Relaxed surfaces of IrPt3Pb4 (P21/m)

Miller indices refer to the conventional cell with roughly a = 5.6 Å, b = 4.2 Å, c = 14.7 Å, beta = 90.1°. A slab's termination, or an adsorbate's site, needn't be the most stable one. Unless it was free, the lattice is the bulk crystal's, which may come from another functional.

A (001) slab (2 Ir, 8 Pb and 6 Pt atoms), relaxed in RPBE:
16
Lattice="4.3677 0 0 0 5.6246 0 0 0 28.3335" pbc="T T F"
Pb 1.092 4.148 7.302
Pt 3.276 2.751 8.587
Pt 3.276 5.593 8.559
Pb 1.092 1.361 9.807
Pb 3.276 4.218 11.088
Pt 1.092 2.78 12.333
Ir 1.092 5.596 12.258
Pb 3.276 1.306 13.55
Pb 1.092 4.301 14.784
Pt 3.276 2.827 16
Ir 3.276 0.011 16.076
Pb 1.092 1.388 17.246
Pb 3.276 4.245 18.527
Pt 1.092 2.855 19.747
Pt 1.092 0.014 19.774
Pb 3.276 1.458 21.032

A (001) slab with H added as an adsorbate (1 H, 4 Ir, 16 Pb and 12 Pt atoms), relaxed in RPBE with the first 16 atoms held:
33
Lattice="4.3677 5.6246 0 -4.3677 5.6246 0 0 0 28.3335" pbc="T T F"
Pb 1.092 4.148 6.052
Pb 1.092 9.773 6.052
Pt -1.092 2.751 7.337
Pt -1.092 5.593 7.309
Pt 3.276 5.593 7.309
Pt -1.092 8.376 7.337
Pb -3.276 6.986 8.557
Pb 1.092 6.986 8.557
Pb -1.092 4.218 9.838
Pb 3.276 4.218 9.838
Ir -3.276 5.596 11.008
Ir 1.092 5.596 11.008
Pt 1.092 2.78 11.083
Pt 1.092 8.405 11.083
Pb -1.092 6.931 12.3
Pb 3.276 6.931 12.3
Pb 1.092 4.301 13.544
Pb -3.276 4.321 13.551
Pt -1.101 2.825 14.738
Pt -1.082 8.45 14.738
Ir -1.08 5.647 14.826
Ir 3.263 5.647 14.826
Pb 1.092 1.423 16.016
Pb 1.092 7.003 16.029
Pb -1.092 4.25 17.278
Pb 3.276 4.25 17.278
Pt -3.276 5.661 18.507
Pt 1.092 8.484 18.494
Pt 1.092 2.844 18.664
Pt 1.092 5.688 18.698
H 1.092 4.25 19.701
Pb -1.09 1.482 19.87
Pb -1.094 7.107 19.87

A (001) slab with S added as an adsorbate (4 Ir, 16 Pb, 12 Pt and 1 S atoms), relaxed in RPBE with the first 16 atoms held:
33
Lattice="4.3677 5.6246 0 -4.3677 5.6246 0 0 0 28.3335" pbc="T T F"
Pb 1.092 4.148 6.052
Pb 1.092 9.773 6.052
Pt -1.092 2.751 7.337
Pt -1.092 5.593 7.309
Pt 3.276 5.593 7.309
Pt -1.092 8.376 7.337
Pb -3.276 6.986 8.557
Pb 1.092 6.986 8.557
Pb -1.092 4.218 9.838
Pb 3.276 4.218 9.838
Ir -3.276 5.596 11.008
Ir 1.092 5.596 11.008
Pt 1.092 2.78 11.083
Pt 1.092 8.405 11.083
Pb -1.092 6.931 12.3
Pb 3.276 6.931 12.3
Pb 1.092 4.319 13.542
Pb -3.276 4.29 13.57
Pt -1.049 2.819 14.74
Pt -1.134 8.444 14.74
Ir -1.073 5.649 14.813
Ir 3.257 5.649 14.812
Pb -3.276 6.981 16.047
Pb 1.092 7.051 16.051
Pb -1.041 4.26 17.265
Pb 3.226 4.26 17.264
Pt 1.092 8.448 18.5
Pt 1.093 2.893 18.577
Pt 1.093 5.644 18.607
Pt -3.277 5.747 18.607
Pb -1.107 1.524 19.992
Pb -1.077 7.142 19.992
S -3.24 4.23 20.382

A (001) slab with S added as an adsorbate (4 Ir, 16 Pb, 12 Pt and 1 S atoms), relaxed in RPBE with the first 16 atoms held:
33
Lattice="4.3677 5.6246 0 -4.3677 5.6246 0 0 0 28.3335" pbc="T T F"
Pb 1.092 4.148 6.052
Pb 1.092 9.773 6.052
Pt -1.092 2.751 7.337
Pt -1.092 5.593 7.309
Pt 3.276 5.593 7.309
Pt -1.092 8.376 7.337
Pb -3.276 6.986 8.557
Pb 1.092 6.986 8.557
Pb -1.092 4.218 9.838
Pb 3.276 4.218 9.838
Ir -3.276 5.596 11.008
Ir 1.092 5.596 11.008
Pt 1.092 2.78 11.083
Pt 1.092 8.405 11.083
Pb -1.092 6.931 12.3
Pb 3.276 6.931 12.3
Pb -3.267 4.322 13.552
Pb 1.083 4.322 13.552
Pt -1.092 2.822 14.698
Pt -1.092 8.439 14.739
Ir 3.276 5.66 14.784
Ir -1.092 5.62 14.916
Pb 1.102 1.423 16.057
Pb 1.082 7.047 16.057
Pb 3.276 4.343 17.216
Pb -1.092 4.036 17.361
Pt -3.309 5.64 18.566
Pt 1.126 5.64 18.566
Pt 1.308 2.79 18.677
Pt 0.876 8.415 18.677
Pb -1.092 1.486 19.81
S -1.092 8.547 20.061
Pb -1.092 5.92 20.329
